Relaxed structures: V3GaC2

In V3GaC2, every V atom was replaced by Nb, Mo or Ta. Each began in the structure of V3GaC2, and the atoms and the lattice relaxed within its symmetry.

V3GaC2 (P63/mmc), relaxed in rVV10 (VASP):
{"group": "P6_3/mmc", "cell": {"a": 2.949, "c": 17.783}, "sites": [["C", "4f", "1/3", "2/3", 0.5699], ["Ga", "2b", 0, 0, 0.25], ["V", "2a", 0, 0, 0], ["V", "4f", "1/3", "2/3", 0.1302]]}

V3GaC2 (P63/mmc), relaxed in SOGGA11 (VASP):
{"group": "P6_3/mmc", "cell": {"a": 2.974, "c": 17.907}, "sites": [["C", "4f", "1/3", "2/3", 0.5699], ["Ga", "2b", 0, 0, 0.25], ["V", "2a", 0, 0, 0], ["V", "4f", "1/3", "2/3", 0.1292]]}

V3GaC2 (P63/mmc), relaxed in HSE06 (our DFT code):
{"group": "P6_3/mmc", "cell": {"a": 2.894, "c": 17.545}, "sites": [["C", "4f", "1/3", "2/3", 0.5698], ["Ga", "2b", 0, 0, 0.25], ["V", "2a", 0, 0, 0], ["V", "4f", "1/3", "2/3", 0.1299]]}

Nb3GaC2 (P63/mmc), relaxed in rVV10 (VASP):
{"group": "P6_3/mmc", "cell": {"a": 3.147, "c": 19.153}, "sites": [["C", "4f", "1/3", "2/3", 0.5695], ["Ga", "2b", 0, 0, 0.25], ["Nb", "2a", 0, 0, 0], ["Nb", "4f", "1/3", "2/3", 0.1346]]}

Nb3GaC2 (P63/mmc), relaxed in SOGGA11 (VASP):
{"group": "P6_3/mmc", "cell": {"a": 3.13, "c": 19.061}, "sites": [["C", "4f", "1/3", "2/3", 0.5694], ["Ga", "2b", 0, 0, 0.25], ["Nb", "2a", 0, 0, 0], ["Nb", "4f", "1/3", "2/3", 0.1327]]}

Nb3GaC2 (P63/mmc), relaxed in r2SCAN+SOC (our DFT code):
{"group": "P6_3/mmc", "cell": {"a": 3.122, "c": 18.964}, "sites": [["C", "4f", "1/3", "2/3", 0.5696], ["Ga", "2b", 0, 0, 0.25], ["Nb", "2a", 0, 0, 0], ["Nb", "4f", "1/3", "2/3", 0.1347]]}

Mo3GaC2 (P63/mmc), relaxed in SOGGA11 (VASP):
{"group": "P6_3/mmc", "cell": {"a": 3.078, "c": 18.332}, "sites": [["C", "4f", "1/3", "2/3", 0.5708], ["Ga", "2b", 0, 0, 0.25], ["Mo", "2a", 0, 0, 0], ["Mo", "4f", "1/3", "2/3", 0.1302]]}

Mo3GaC2 (P63/mmc), relaxed in r2SCAN+SOC (our DFT code):
{"group": "P6_3/mmc", "cell": {"a": 3.068, "c": 18.204}, "sites": [["C", "4f", "1/3", "2/3", 0.5712], ["Ga", "2b", 0, 0, 0.25], ["Mo", "2a", 0, 0, 0], ["Mo", "4f", "1/3", "2/3", 0.1321]]}

Ta3GaC2 (P63/mmc), relaxed in SOGGA11 (VASP):
{"group": "P6_3/mmc", "cell": {"a": 3.131, "c": 19.185}, "sites": [["C", "4f", "1/3", "2/3", 0.5686], ["Ga", "2b", 0, 0, 0.25], ["Ta", "2a", 0, 0, 0], ["Ta", "4f", "1/3", "2/3", 0.1342]]}

Ta3GaC2 (P63/mmc), relaxed in r2SCAN+SOC (our DFT code):
{"group": "P6_3/mmc", "cell": {"a": 3.095, "c": 18.95}, "sites": [["C", "4f", "1/3", "2/3", 0.5689], ["Ga", "2b", 0, 0, 0.25], ["Ta", "2a", 0, 0, 0], ["Ta", "4f", "1/3", "2/3", 0.1354]]}

Ta3GaC2 (P63/mmc), relaxed in HSE06 (our DFT code):
{"group": "P6_3/mmc", "cell": {"a": 3.086, "c": 19.006}, "sites": [["C", "4f", "1/3", "2/3", 0.5686], ["Ga", "2b", 0, 0, 0.25], ["Ta", "2a", 0, 0, 0], ["Ta", "4f", "1/3", "2/3", 0.1347]]}

Mo3GaC2 (P63/mmc), held on the lattice of V3GaC2, relaxed in SOGGA11 (VASP):
{"group": "P6_3/mmc", "cell": {"a": 2.974, "c": 17.909}, "sites": [["C", "4f", "1/3", "2/3", 0.5714], ["Ga", "2b", 0, 0, 0.25], ["Mo", "2a", 0, 0, 0], ["Mo", "4f", "1/3", "2/3", 0.1336]]}

Mo3GaC2 (P63/mmc), held on the lattice of V3GaC2, relaxed in r2SCAN+SOC (our DFT code):
{"group": "P6_3/mmc", "cell": {"a": 2.919, "c": 17.602}, "sites": [["C", "4f", "1/3", "2/3", 0.5722], ["Ga", "2b", 0, 0, 0.25], ["Mo", "2a", 0, 0, 0], ["Mo", "4f", "1/3", "2/3", 0.1368]]}

Mo3GaC2 (P63/mmc), held on the lattice of V3GaC2, relaxed in HSE06 (our DFT code):
{"group": "P6_3/mmc", "cell": {"a": 2.894, "c": 17.545}, "sites": [["C", "4f", "1/3", "2/3", 0.5721], ["Ga", "2b", 0, 0, 0.25], ["Mo", "2a", 0, 0, 0], ["Mo", "4f", "1/3", "2/3", 0.1364]]}
